Relaxed point defects in Na2InGaTe4 (I-42m)

Each is one defect in a periodic cell, named by the atoms that it adds and removes. Nearby atoms may have rearranged, and its site needn't be the most stable one. Unless it was free, the lattice is the bulk crystal's, which may come from another functional.

One Te vacancy (Ga6In6Na12Te23, charge +2), loosely relaxed in r2SCAN+rVV10:
47
Lattice="8.2174 -8.2174 0 4.1087 -4.1087 10.5326 -4.1087 -12.3261 3.5109" pbc="T T T"
Te 6.617 -9.777 1.889
Te 1.488 -6.726 1.914
Na 4.077 -16.274 3.431
Na 0.122 -12.375 3.45
Ga 0.032 -16.363 3.524
In 4.224 -12.32 3.511
Ga -0.049 -8.242 3.503
Na 3.96 -8.154 3.517
Na 0.066 -4.253 3.523
Ga 7.649 -8.743 3.981
Te 1.565 -17.892 5.073
Te 1.419 -9.774 5.09
Te 6.659 -15.086 5.196
Te -1.47 -14.884 5.172
Te 2.592 -5.574 5.343
Te 2.688 -13.744 5.388
Te 5.723 -10.823 5.38
In 0.038 -16.446 6.975
In 0.008 -8.296 7.013
Na 4.145 -8.169 7.032
Na 4.007 -16.299 7.057
Na 0.207 -12.385 7.067
Ga 4.124 -12.282 7.064
Na 8.274 -12.31 7.054
Te 5.677 -21.95 8.587
Te 5.624 -13.778 8.61
Te 2.616 -19.033 8.736
Te 2.696 -10.794 8.713
Te 6.741 -17.895 8.944
Te 1.501 -14.916 8.857
Te 9.667 -14.882 8.911
Te 6.779 -9.641 8.904
In 11.781 -12.879 10.112
Ga -0.011 -16.381 10.442
Na 0.173 -12.204 10.538
Na 8.024 -12.198 10.546
In 4.237 -20.49 10.591
Ga 8.196 -16.381 10.566
Na 4.211 -16.271 10.554
In 4.144 -12.365 10.564
Na 4.234 -8.382 10.559
Te 1.488 -17.917 12.035
Te 6.742 -23.11 12.129
Te 9.757 -17.876 12.087
Te 6.764 -14.926 12.26
Te 5.65 -18.973 12.45
Te 2.58 -13.842 12.423

One Te vacancy (Ga6In6Na12Te23, charge -2), relaxed in r2SCAN+rVV10:
47
Lattice="8.2174 -8.2174 0 4.1087 -4.1087 10.5326 -4.1087 -12.3261 3.5109" pbc="T T T"
Te 6.762 -9.673 1.783
Te 1.463 -6.748 1.943
Na 4.031 -16.382 3.384
Na 0.026 -12.432 3.399
In 4.186 -12.37 3.479
Na 8.18 -12.069 3.481
Na 4.269 -8.378 3.484
Ga -0.087 -8.269 3.48
In 4.1 -4.131 3.585
In -3.493 -12.016 3.883
Te 6.572 -15.148 5.144
Te 1.334 -9.818 5.074
Te 1.518 -17.88 5.164
Te -1.415 -14.932 5.172
Te 6.51 -6.752 5.299
Te 2.622 -13.806 5.38
Te 5.601 -10.85 5.381
Te 2.504 -5.529 5.457
Ga 4.234 -20.089 6.8
In 8.193 -8.275 6.904
In 8.193 -16.48 7.021
Ga 4.111 -12.318 7.012
Na 4.113 -8.16 7.038
Na 3.955 -16.448 7.085
Na 0.089 -12.414 7.094
Na 8.361 -12.114 7.082
Ga 4.051 -4.114 7.183
Te 5.626 -21.986 8.536
Te 5.605 -13.833 8.567
Te 5.551 -5.692 8.61
Te 2.651 -10.852 8.68
Te 6.634 -17.967 8.859
Te 9.651 -14.977 8.906
Te 6.772 -9.746 8.916
Te 1.451 -14.955 8.984
Na 7.957 -20.725 10.511
Na 3.921 -16.679 10.513
Ga 8.121 -16.467 10.496
In 4.172 -12.37 10.527
Na 4.08 -7.934 10.547
Na 8.563 -12.332 10.557
Te 9.667 -17.969 12.051
Te 6.702 -15.009 12.221
Te 6.777 -23.168 12.346
Te 5.575 -19.075 12.34
Te 2.603 -13.863 12.348
Ga 4.137 -20.538 14.03

One Te vacancy (Ga6In6Na12Te23, charge +1, atomic moments summing to 0.6 μB), loosely relaxed in r2SCAN+rVV10:
47
Lattice="8.2174 -8.2174 0 4.1087 -4.1087 10.5326 -4.1087 -12.3261 3.5109" pbc="T T T"
Te 6.655 -9.784 1.894
Te 1.482 -6.731 1.93
Na 4.075 -16.27 3.412
Na 0.103 -12.376 3.43
Ga 0.042 -16.349 3.545
In 4.237 -12.285 3.519
Ga -0.067 -8.261 3.495
Na 4 -8.184 3.523
Na 0.042 -4.223 3.532
Ga 7.573 -8.887 4.09
Te 1.4 -9.814 5.044
Te 1.574 -17.908 5.068
Te 6.621 -15.117 5.172
Te -1.473 -14.881 5.191
Te 2.602 -5.578 5.345
Te 2.684 -13.754 5.367
Te 5.698 -10.787 5.44
In 0.04 -16.466 6.97
In -0.003 -8.328 6.996
Na 4.02 -16.307 7.053
Na 0.211 -12.409 7.072
Ga 4.105 -12.283 7.077
Na 8.283 -12.262 7.066
Na 4.195 -8.137 7.052
Te 5.63 -13.789 8.625
Te 5.698 -21.971 8.676
Te 2.635 -19.021 8.718
Te 1.527 -14.928 8.823
Te 9.686 -14.894 8.841
Te 2.671 -10.784 8.751
Te 6.786 -9.62 8.929
Te 6.734 -17.911 8.967
In 11.692 -12.882 10.062
Ga 0.014 -16.371 10.434
Ga 8.221 -16.364 10.543
Na 4.217 -16.278 10.536
Na 0.153 -12.197 10.516
In 4.233 -20.448 10.597
In 4.153 -12.356 10.56
Na 8.036 -12.227 10.555
Na 4.224 -8.35 10.572
Te 1.511 -17.875 12.04
Te 6.755 -23.056 12.051
Te 9.763 -17.86 12.091
Te 6.775 -14.918 12.234
Te 2.572 -13.841 12.394
Te 5.653 -18.952 12.468

One Te vacancy (Ga6In6Na12Te23, charge -1, atomic moments summing to 0.6 μB), relaxed in r2SCAN+rVV10:
47
Lattice="8.2174 -8.2174 0 4.1087 -4.1087 10.5326 -4.1087 -12.3261 3.5109" pbc="T T T"
Te 6.645 -9.791 1.785
Te 1.48 -6.742 1.954
Na 4.036 -16.34 3.382
Na 0.069 -12.424 3.404
In 4.197 -12.348 3.488
Na 8.192 -12.194 3.482
Na 4.156 -8.387 3.498
Ga -0.077 -8.257 3.5
In 4.144 -4.15 3.561
In -3.7 -12.026 3.895
Te 1.532 -17.869 5.096
Te 1.341 -9.818 5.087
Te 6.597 -15.12 5.17
Te -1.424 -14.933 5.198
Te 6.647 -6.761 5.152
Te 2.636 -13.794 5.386
Te 5.608 -10.835 5.404
Te 2.568 -5.553 5.451
Ga 4.088 -20.438 6.792
In 8.228 -8.244 6.923
Ga 4.113 -12.306 7.028
In -0.015 -8.267 7.027
Na 3.988 -16.351 7.078
Na 0.155 -12.405 7.096
Na 8.29 -12.2 7.083
Na 4.137 -8.151 7.051
Ga 4.071 -4.102 7.161
Te 5.637 -21.976 8.512
Te 5.61 -13.81 8.597
Te 2.662 -10.85 8.713
Te 5.56 -5.622 8.663
Te 6.653 -17.951 8.869
Te 9.654 -14.961 8.888
Te 6.752 -9.691 8.888
Te 1.465 -14.957 8.974
Na 8.085 -20.632 10.513
Na 3.968 -16.581 10.53
Ga 8.138 -16.447 10.496
Na 4.079 -8.028 10.528
In 4.171 -12.366 10.559
Na 8.443 -12.331 10.556
Te 9.673 -17.953 12.057
Te 6.696 -15.011 12.217
Te 6.752 -23.145 12.289
Te 5.576 -19.046 12.346
Te 2.586 -13.845 12.388
Ga 4.12 -20.505 14.02

One Ga vacancy (Ga5In6Na12Te24, charge -3), loosely relaxed in r2SCAN+rVV10:
47
Lattice="8.2174 -8.2174 0 4.1087 -4.1087 10.5326 -4.1087 -12.3261 3.5109" pbc="T T T"
In 8.208 -8.228 0.326
Te 5.574 -5.586 1.585
Te 2.652 -2.668 1.726
Te 6.558 -9.867 1.766
Te 1.5 -6.69 1.788
Ga 0.014 -8.149 3.433
Na 4.203 -16.522 3.535
In 4.118 -12.403 3.47
Na -0.112 -12.233 3.54
Na 8.245 -11.954 3.544
Na 4.475 -8.214 3.556
Te 1.561 -9.623 4.986
Te 6.83 -14.867 5.112
Te 5.736 -18.882 5.245
Te 5.574 -10.838 5.33
Te 2.6 -13.818 5.391
Te 2.636 -5.573 5.493
Na -0.394 -12.297 7.03
Ga 4.095 -12.3 6.973
Na 8.375 -12.119 7.028
In 0.078 -8.216 6.951
Na 4.286 -8.054 7.042
Na 4.141 -16.78 7.05
In 0.06 -16.475 7.104
Te 5.636 -13.793 8.509
Te 2.635 -10.839 8.63
Te 5.718 -22.132 8.771
Te 2.506 -18.929 8.827
Te 6.705 -17.92 8.81
Te 6.728 -9.673 8.821
Te 9.682 -14.981 8.917
Te 10.869 -10.881 8.874
Te 1.497 -14.936 8.992
In 4.119 -20.544 10.313
Na 8.001 -20.692 10.536
Ga 8.143 -16.474 10.483
In 4.151 -12.363 10.452
Ga 8.176 -8.213 10.496
Na 3.967 -16.644 10.572
Na 8.263 -12.42 10.572
Na 4.015 -8.161 10.582
Ga -0.005 -16.409 10.678
Te 9.609 -18.024 12.053
Te 6.652 -15.057 12.168
Te 1.44 -17.869 12.336
Te 2.656 -13.78 12.348
Te 5.549 -19.075 12.374

One Ga vacancy (Ga5In6Na12Te24, charge -2, atomic moments summing to 0.6 μB), loosely relaxed in r2SCAN+rVV10:
47
Lattice="8.2174 -8.2174 0 4.1087 -4.1087 10.5326 -4.1087 -12.3261 3.5109" pbc="T T T"
In 8.212 -8.217 0.294
Te 5.585 -5.599 1.576
Te 2.636 -2.643 1.724
Te 6.576 -9.826 1.773
Te 1.496 -6.696 1.803
Ga 0.013 -8.165 3.44
Na 4.198 -16.49 3.536
In 4.128 -12.385 3.48
Na -0.086 -12.212 3.536
Na 8.215 -12.027 3.53
Na 4.432 -8.236 3.549
Te 1.561 -9.643 4.994
Te 6.824 -14.888 5.127
Te 5.713 -18.898 5.26
Te 5.59 -10.834 5.349
Te 6.625 -6.643 5.336
Te 2.607 -13.823 5.379
Te 2.622 -5.555 5.445
Na 4.139 -16.751 7.05
Na -0.279 -12.282 7.033
Ga 4.097 -12.315 6.973
Na 8.271 -12.222 7.039
In 0.075 -8.239 6.956
In 0.059 -16.475 7.056
Na 4.212 -8.114 7.052
Te 5.62 -13.819 8.518
Te 2.629 -10.861 8.633
Te 10.858 -10.865 8.745
Te 5.684 -22.091 8.811
Te 6.712 -17.93 8.829
Te 9.692 -14.985 8.887
Te 1.487 -14.938 8.946
Te 6.716 -9.682 8.87
In 4.096 -20.524 10.438
Na 8.101 -20.599 10.543
Ga 8.169 -16.465 10.483
In 4.155 -12.366 10.463
Ga 8.173 -8.206 10.525
Na 4.017 -16.579 10.569
Ga 0.004 -16.419 10.617
Na 8.232 -12.422 10.571
Na 4.006 -8.178 10.585
Te 9.642 -17.993 12.07
Te 6.687 -15.035 12.167
Te 1.428 -17.855 12.28
Te 2.651 -13.787 12.35
Te 5.557 -19.058 12.415

One In vacancy (Ga6In5Na12Te24, charge -3), relaxed in r2SCAN+rVV10:
47
Lattice="8.2174 -8.2174 0 4.1087 -4.1087 10.5326 -4.1087 -12.3261 3.5109" pbc="T T T"
Ga 4.064 -4.072 0.008
Te 5.567 -5.571 1.582
Te 2.644 -2.65 1.751
Te 6.661 -9.781 1.93
Te 1.506 -6.72 1.931
Na 8.098 -12.262 3.45
Na 4.103 -16.98 3.492
Na -0.614 -12.351 3.478
In 4.115 -12.416 3.54
Na 4.192 -8.386 3.471
Ga -0.027 -8.205 3.507
Te 6.784 -6.785 5.048
Te 1.491 -9.702 5.075
Te 6.758 -14.953 5.195
Te 5.665 -18.977 5.421
Te 5.547 -10.867 5.437
Te 2.602 -13.832 5.461
Te 2.617 -5.577 5.46
Ga 4.103 -20.533 6.773
Na 4.263 -16.517 6.977
Na -0.069 -12.201 6.97
Na 8.326 -12.16 7.02
In 0.052 -8.252 7.024
In 8.245 -8.244 6.973
Na 4.272 -8.07 6.994
In 0.062 -16.481 7.114
Ga 4.07 -12.323 7.068
Ga 4.078 -4.077 7.212
Te 5.558 -21.984 8.499
Te 5.618 -13.803 8.618
Te 10.762 -10.764 8.606
Te 2.626 -10.845 8.734
Te 6.75 -17.882 8.945
Te 9.711 -14.94 8.899
Te 6.689 -9.659 8.905
Te 1.481 -14.941 8.98
Na 8.064 -20.65 10.517
Na 3.989 -16.591 10.519
In 4.186 -12.321 10.55
Na 8.792 -12.334 10.532
Na 4.145 -7.58 10.513
Ga 8.223 -16.398 10.564
Te 1.535 -17.953 12.035
Te 9.695 -17.944 12.12
Te 6.727 -14.991 12.242
Te 5.555 -19.031 12.418
Te 2.628 -13.797 12.383

One In vacancy (Ga6In5Na12Te24, charge -2, atomic moments summing to 0.6 μB), relaxed in r2SCAN+rVV10:
47
Lattice="8.2174 -8.2174 0 4.1087 -4.1087 10.5326 -4.1087 -12.3261 3.5109" pbc="T T T"
Ga 4.055 -4.056 0.002
Te 5.578 -5.585 1.528
Te 2.629 -2.636 1.737
Te 6.693 -9.779 1.941
Te 1.518 -6.734 1.938
Ga 8.191 -8.195 3.287
Na 4.121 -16.862 3.507
In 4.131 -12.398 3.548
Na -0.604 -12.336 3.494
Na 8.139 -12.298 3.473
Na 4.171 -8.395 3.492
Ga -0.019 -8.222 3.512
Te 1.471 -9.739 5.083
Te 6.759 -6.763 5.059
Te 6.753 -14.977 5.2
Te 5.562 -10.857 5.446
Te 2.613 -5.587 5.397
Te 5.654 -18.999 5.454
Te 2.619 -13.846 5.45
In 0.066 -16.491 7.05
Na 4.24 -16.489 7
Na -0.021 -12.273 6.989
Na 8.246 -12.259 7.018
In 0.045 -8.275 7.034
Na 4.212 -8.107 7.019
Ga 4.078 -12.327 7.065
Te 10.792 -10.804 8.545
Te 5.572 -21.998 8.631
Te 5.618 -13.804 8.63
Te 2.638 -10.847 8.738
Te 1.482 -14.932 8.909
Te 9.724 -14.941 8.89
Te 6.69 -9.653 8.903
Te 6.747 -17.888 8.96
Na 8.169 -20.566 10.516
In 4.083 -20.506 10.501
Na 4.023 -16.496 10.54
Na 8.651 -12.362 10.533
Na 4.149 -7.632 10.513
Ga -0.011 -16.422 10.588
Ga 8.237 -16.401 10.562
In 4.187 -12.319 10.559
Te 1.503 -17.913 12.033
Te 9.718 -17.924 12.133
Te 6.762 -14.971 12.242
Te 5.553 -19.016 12.417
Te 2.616 -13.801 12.386

One interstitial Te atom (Ga6In6Na12Te25, charge -2), loosely relaxed in r2SCAN+rVV10:
49
Lattice="8.2174 -8.2174 0 4.1087 -4.1087 10.5326 -4.1087 -12.3261 3.5109" pbc="T T T"
Te 5.661 -5.663 1.376
Te 0.63 -2.61 1.643
Te 1.482 -6.733 1.901
Te 6.086 -9.325 2.107
Na -0.093 -12.183 3.332
Na 4.131 -16.504 3.494
In 4.135 -12.355 3.545
Ga -0.031 -8.224 3.531
Ga 7.987 -8.073 3.46
Na 3.816 -8.008 3.694
Na 7.992 -12.697 3.761
Te 1.521 -9.764 5.033
Te 9.498 -9.651 4.986
Te -0.759 -14.729 5.2
Te 5.514 -19.067 5.344
Te 6.768 -15.032 5.297
Te 5.589 -10.758 5.407
Te 2.777 -13.934 5.467
Te 2.566 -5.491 5.456
Na 4.328 -16.492 6.972
Ga 4.2 -12.323 7.035
Na -0.034 -12.161 7.031
In 0.321 -16.658 7.124
Na 8.232 -12.046 7.089
In 0.21 -8.267 7.067
Na 4.298 -7.91 7.086
Te 2.631 -18.801 8.717
Te 5.747 -13.79 8.652
Te 2.601 -10.967 8.693
Te 6.78 -17.951 8.839
Te 1.483 -14.749 8.898
Te 6.688 -9.507 8.906
Te 9.832 -14.953 8.969
Na 4.12 -16.311 10.435
Na 3.853 -8.798 10.35
Na 8.1 -20.543 10.535
In 4.156 -20.435 10.473
Ga 0.009 -16.241 10.521
In 12.215 -12.545 10.534
Ga 8.232 -16.469 10.558
In 4.152 -12.421 10.552
Na 8.059 -12.286 10.569
Te 1.603 -17.718 11.979
Te 6.68 -23.078 12.167
Te 9.67 -18.034 12.174
Te 6.671 -15.033 12.204
Te 5.684 -18.969 12.306
Te 2.586 -13.794 12.444
Ga 4.296 -20.498 13.916

One interstitial Na atom (Ga6In6Na13Te24, charge +1), loosely relaxed in r2SCAN+rVV10:
49
Lattice="8.2174 -8.2174 0 4.1087 -4.1087 10.5326 -4.1087 -12.3261 3.5109" pbc="T T T"
Te 5.602 -5.65 1.549
Te 6.913 -9.83 1.96
Te 1.3 -6.524 1.961
In 4.04 -12.327 3.446
Na 1.026 -3.265 3.426
Na 4.067 -16.548 3.517
Na 7.175 -13.159 3.495
Na 0.121 -12.197 3.475
Na 4.073 -8.054 3.453
Ga -0.095 -8.19 3.562
Te -1.146 -14.745 5.024
Te 1.577 -9.619 5.034
Te 6.676 -6.764 5.114
Te 5.638 -19.074 5.335
Te 5.708 -10.919 5.3
Te 2.548 -5.407 5.256
Te 6.584 -15.201 5.384
Te 2.674 -13.788 5.398
Ga 4.187 -20.479 7.031
In 0.19 -16.355 6.965
Ga 4.178 -12.309 6.994
Na 8.23 -12.328 7.036
Na 0.146 -12.249 6.989
Na 4.2 -8.302 6.984
Na 4.121 -16.514 7.067
In 0.15 -8.316 7.084
Te 5.553 -5.628 8.464
Te 2.673 -10.804 8.608
Te 5.599 -13.743 8.675
Te 5.783 -21.713 8.762
Te 10.853 -10.889 8.765
Te 6.656 -17.817 8.894
Te 1.532 -14.889 8.94
Te 9.715 -14.872 8.891
Te 6.729 -9.689 8.91
Na 8.24 -12.29 10.427
Na 8.13 -20.466 10.517
Ga -0.059 -16.363 10.492
Na 4.042 -16.345 10.544
Ga 8.072 -16.236 10.455
Na 4.029 -8.212 10.465
In 4.213 -4.236 10.518
In 4.048 -20.447 10.57
In 4.099 -12.254 10.551
Te 9.461 -17.935 11.914
Te 6.738 -14.774 12.231
Te 5.623 -18.998 12.373
Te 2.585 -13.759 12.413
Ga 4.195 -20.543 13.971

One interstitial Ga atom (Ga7In6Na12Te24, charge +3), loosely relaxed in r2SCAN+rVV10:
49
Lattice="8.2174 -8.2174 0 4.1087 -4.1087 10.5326 -4.1087 -12.3261 3.5109" pbc="T T T"
In 0.054 -0.087 0.037
Ga 4.157 -4.18 0.097
Te 5.622 -5.685 1.661
Te 6.787 -9.79 1.902
Te 1.437 -6.603 1.883
In 2.772 -13.087 2.795
Ga -0.03 -8.163 3.421
Na -0.514 -12.028 3.501
Na 4.136 -8.24 3.499
Ga 8.227 -8.242 3.517
Na 0.462 -3.872 3.453
Na 4.129 -16.816 3.57
Ga 5.43 -13.154 4.329
Te 1.455 -9.701 4.994
Te -1.209 -14.835 5.184
Te 6.728 -6.803 5.203
Te 6.754 -15.178 5.287
Te 5.747 -10.791 5.303
Te 5.587 -19.046 5.449
Te 2.623 -5.572 5.409
Te 2.941 -13.832 5.451
In 8.111 -8.444 6.935
Na 0.113 -12.317 7.003
Na 4.162 -16.594 7.129
In 0.119 -16.476 7.073
Na 8.343 -12.345 7.068
Ga 4.226 -12.021 7.07
Na 4.12 -8 7.051
In 0.301 -8.438 7.22
Te 5.732 -21.963 8.603
Te 5.609 -13.669 8.555
Te 2.64 -10.666 8.644
Te 10.882 -10.928 8.726
Te 1.565 -14.929 8.911
Te 9.755 -14.825 8.954
Te 6.739 -9.7 9
Te 6.768 -17.842 9.077
Ga 0.042 -16.416 10.535
Na 4.031 -16.258 10.501
Na 0.038 -12.406 10.489
In 4.141 -12.221 10.488
Na 8.296 -12.177 10.49
Na 4.262 -8.039 10.527
Ga 8.169 -16.14 10.562
Te 1.587 -17.896 12.116
Te 9.576 -17.816 12.247
Te 6.539 -14.775 12.163
Te 2.535 -13.657 12.315
Te 5.776 -19.468 12.359

One interstitial Ga atom (Ga7In6Na12Te24, charge +1), relaxed in r2SCAN+rVV10:
49
Lattice="8.2174 -8.2174 0 4.1087 -4.1087 10.5326 -4.1087 -12.3261 3.5109" pbc="T T T"
Te 5.733 -13.764 1.719
Te 6.438 -9.274 1.679
Te 2.469 -2.684 1.702
Te 1.659 -7.027 1.956
Na 7.544 -11.253 3.285
Ga -0.075 -16.354 3.512
Na -0.016 -12.425 3.52
In 4.091 -4.134 3.501
Na 4.06 -16.391 3.556
In 4.139 -12.379 3.604
Ga 0.035 -8.487 3.578
Na 4.094 -8.367 3.668
Ga 0.516 -5.314 3.876
Te 9.582 -9.656 4.99
Te 1.45 -17.816 5.054
Te 1.509 -9.918 5.179
Te 6.836 -15.172 5.282
Te 5.554 -18.951 5.438
Te 2.64 -13.881 5.445
Te 5.52 -10.802 5.522
Te 2.796 -5.756 5.472
Na 8.251 -12.25 6.859
Ga 3.95 -20.37 6.979
Na 3.95 -16.475 7.087
Na -0.099 -12.366 7.067
Ga 4.078 -12.385 7.097
In 0.154 -8.42 7.153
Na 4.194 -8.257 7.23
Te 5.661 -13.898 8.586
Te 2.61 -18.993 8.783
Te 2.713 -10.913 8.833
Te 1.433 -14.884 8.85
Te 6.721 -9.675 8.908
Te 6.828 -18.029 9.031
Te 9.788 -15.013 8.951
Na 8.18 -12.257 10.411
In 4.165 -20.547 10.542
Ga 0.039 -16.335 10.549
Na 4.23 -16.52 10.589
Ga 8.301 -16.471 10.609
In 4.19 -12.531 10.563
Na 0.137 -12.278 10.586
Na 4.202 -8.445 10.656
Te 6.744 -23.067 12.099
Te 1.492 -17.849 12.142
Te 6.776 -15.057 12.241
Te 5.584 -19.023 12.443
Te 2.614 -13.902 12.435
In 0.066 -16.277 13.983

One interstitial Ga atom (Ga7In6Na12Te24, charge +2, atomic moments summing to 0.6 μB), loosely relaxed in r2SCAN+rVV10:
49
Lattice="8.2174 -8.2174 0 4.1087 -4.1087 10.5326 -4.1087 -12.3261 3.5109" pbc="T T T"
In 0.033 -0.073 0.021
Te 5.62 -5.651 1.605
Te 6.777 -9.781 1.891
Te 1.428 -6.58 1.922
In 2.735 -13.016 2.843
Na 0.426 -3.886 3.447
Na 4.085 -16.736 3.55
Na -0.501 -12.029 3.512
Na 4.14 -8.255 3.474
Ga -0.019 -8.153 3.473
Ga 8.228 -8.235 3.501
Ga 0.047 -16.454 3.559
Ga 5.367 -13.162 4.374
Te 1.5 -9.744 4.966
Te -1.221 -14.83 5.195
Te 6.729 -6.808 5.183
Te 5.573 -19.024 5.422
Te 6.849 -15.108 5.37
Te 5.741 -10.775 5.351
Te 2.66 -5.575 5.395
Te 2.936 -13.856 5.542
In 8.081 -8.502 6.913
Na 8.341 -12.379 7.035
Na 0.121 -12.315 7.012
Na 4.155 -8.066 7.043
Na 4.241 -16.555 7.122
In 0.148 -16.469 7.058
Ga 4.263 -12.081 7.128
In 0.305 -8.481 7.185
Te 5.73 -21.984 8.563
Te 5.685 -13.657 8.672
Te 10.864 -10.919 8.695
Te 2.64 -10.706 8.681
Te 1.58 -14.931 8.927
Te 9.788 -14.888 8.93
Te 6.77 -17.879 9.028
Te 6.706 -9.691 9.027
Ga 0.048 -16.419 10.535
Na 4.054 -16.301 10.505
Ga 8.165 -16.184 10.533
Na 0.035 -12.377 10.503
In 4.144 -12.22 10.541
Na 8.281 -12.202 10.46
Na 4.212 -8.061 10.525
Te 6.533 -14.729 12.025
Te 1.584 -17.894 12.119
Te 5.686 -19.4 12.259
Te 9.544 -17.795 12.277
Te 2.526 -13.642 12.37

One interstitial In atom (Ga6In7Na12Te24, charge +3), loosely relaxed in r2SCAN+rVV10:
49
Lattice="8.2174 -8.2174 0 4.1087 -4.1087 10.5326 -4.1087 -12.3261 3.5109" pbc="T T T"
Te 5.545 -5.572 1.635
Te 6.719 -9.62 1.888
Te 1.213 -6.607 2.064
Na 0.562 -3.435 3.304
Na 3.784 -16.416 3.37
In 3.827 -12.236 3.403
Ga -0.019 -8.528 3.424
Na 3.949 -7.887 3.441
In -4.037 -12.347 3.51
Na 0.03 -12.343 3.469
Ga 8.136 -8.19 3.609
In 6.672 -13.595 4.301
Te 1.667 -9.736 5.035
Te -1.36 -14.809 5.087
Te 6.615 -6.77 5.225
Te 6.284 -16.156 5.3
Te 2.645 -13.84 5.34
Te 5.695 -10.976 5.256
Te 2.403 -5.423 5.369
Te 5.798 -19.266 5.499
In -0.042 -16.372 7.021
Ga 4.123 -12.378 6.988
Na 4.089 -8.118 7.03
Ga 4.003 -4.026 7.013
Na 0.189 -12.467 7.062
In 8.16 -8.164 7.108
Na 3.688 -16.498 7.154
Na 8.359 -12.005 7.159
In 0.26 -8.594 7.196
Te 5.623 -13.833 8.545
Te 5.515 -5.58 8.525
Te 2.727 -10.812 8.592
Te 5.633 -21.848 8.738
Te 9.697 -14.881 8.823
Te 1.451 -14.913 8.896
Te 6.691 -9.686 8.976
Te 6.84 -18.011 9.117
Na 4.086 -16.375 10.542
Ga 8.176 -16.211 10.501
Na 0.081 -12.344 10.525
In 4.185 -12.312 10.486
Na 8.319 -12.202 10.511
Na 4.097 -8.087 10.474
Te 9.658 -17.858 12.145
Te 6.723 -14.715 12.12
Te 2.631 -13.935 12.231
Te 6.771 -23.096 12.293
Te 5.559 -18.957 12.421
Ga 4.116 -20.508 14.032

One interstitial In atom (Ga6In7Na12Te24, charge +1), loosely relaxed in r2SCAN+rVV10:
49
Lattice="8.2174 -8.2174 0 4.1087 -4.1087 10.5326 -4.1087 -12.3261 3.5109" pbc="T T T"
Te 6.747 -9.554 1.866
Te 1.469 -6.693 1.904
Na 7.303 -13.582 3.273
In 4.169 -12.297 3.415
Na 0.097 -12.173 3.434
Na 4.14 -8.096 3.445
Na 4.035 -16.467 3.497
In 0.68 -3.181 3.477
Ga 0.011 -8.266 3.574
Te 1.457 -17.872 5.024
Te 1.638 -9.693 5.065
Te -1.231 -14.666 5.155
Te 5.599 -18.943 5.293
Te 2.745 -13.803 5.31
Te 5.707 -10.856 5.329
Te 2.632 -5.45 5.316
Te 6.693 -15.227 5.423
Na 8.18 -12.556 6.832
Ga 4.101 -20.284 6.962
Na 4.121 -16.427 7.047
In 0.156 -16.348 6.998
Na 0.281 -12.264 6.963
Ga 4.183 -12.296 6.96
Na 4.171 -8.194 7.018
In 0.222 -8.386 7.116
Te 5.779 -21.585 8.613
Te 5.623 -13.772 8.604
Te 2.708 -10.831 8.638
Te 2.556 -18.987 8.669
Te 6.658 -17.821 8.898
Te 9.743 -14.858 8.882
Te 1.545 -14.849 8.919
Te 6.669 -9.596 8.918
Ga 8.06 -16.204 10.422
Na 8.2 -12.188 10.377
Na 8.199 -20.52 10.508
Ga -0.015 -16.331 10.496
Na 4.048 -16.345 10.529
In 4.163 -12.325 10.531
In 4.042 -20.438 10.557
Na 4.006 -8.186 10.559
Te 9.462 -17.93 11.827
Te 1.462 -17.86 12.055
Te 6.705 -23.113 12.154
Te 6.761 -14.791 12.225
Te 5.566 -18.949 12.388
Te 2.619 -13.753 12.42
Ga 4.102 -20.444 13.996
In 0.044 -16.37 13.975

One interstitial In atom (Ga6In7Na12Te24, charge +2, atomic moments summing to 0.6 μB), loosely relaxed in r2SCAN+rVV10:
49
Lattice="8.2174 -8.2174 0 4.1087 -4.1087 10.5326 -4.1087 -12.3261 3.5109" pbc="T T T"
Te 5.595 -5.672 1.464
Te 1.376 -6.592 1.896
Te 6.933 -9.747 1.964
Na 7.267 -13.221 3.401
In 4.109 -12.307 3.449
Na 0.151 -12.119 3.427
Na 4.119 -8.153 3.389
Na 4.065 -16.477 3.513
Ga -0.044 -8.185 3.546
In 1.068 -3.079 3.545
Te 1.609 -9.611 5.048
Te -1.113 -14.698 5.11
Te 6.616 -6.67 5.093
Te 5.612 -18.975 5.227
Te 2.547 -5.33 5.191
Te 5.713 -10.894 5.332
Te 6.64 -15.173 5.364
Te 2.711 -13.796 5.359
Ga 4.141 -20.261 6.954
In 0.343 -16.384 6.955
Na 8.121 -12.54 6.967
Ga 4.179 -12.309 6.995
Na 0.29 -12.195 6.952
Na 4.119 -8.31 6.989
In 8.057 -8.058 7.049
Na 4.192 -16.423 7.068
In 0.15 -8.327 7.09
Te 5.503 -5.605 8.435
Te 5.599 -13.788 8.647
Te 2.672 -10.83 8.63
Te 5.835 -21.469 8.668
Te 10.768 -10.853 8.686
Te 6.643 -17.792 8.912
Te 9.726 -14.879 8.889
Te 1.539 -14.846 8.938
Te 6.657 -9.653 8.88
Na 8.102 -12.284 10.37
Ga 8.236 -8.241 10.445
Ga -0.073 -16.309 10.471
Na 4.009 -16.326 10.534
Ga 8.089 -16.237 10.464
In 4.126 -12.3 10.537
Na 3.973 -8.282 10.485
Na 0.043 -12.31 10.556
Te 9.458 -17.955 11.912
Te 6.776 -14.771 12.235
Te 5.533 -18.967 12.391
Te 2.612 -13.763 12.413
In 0.057 -16.486 13.959
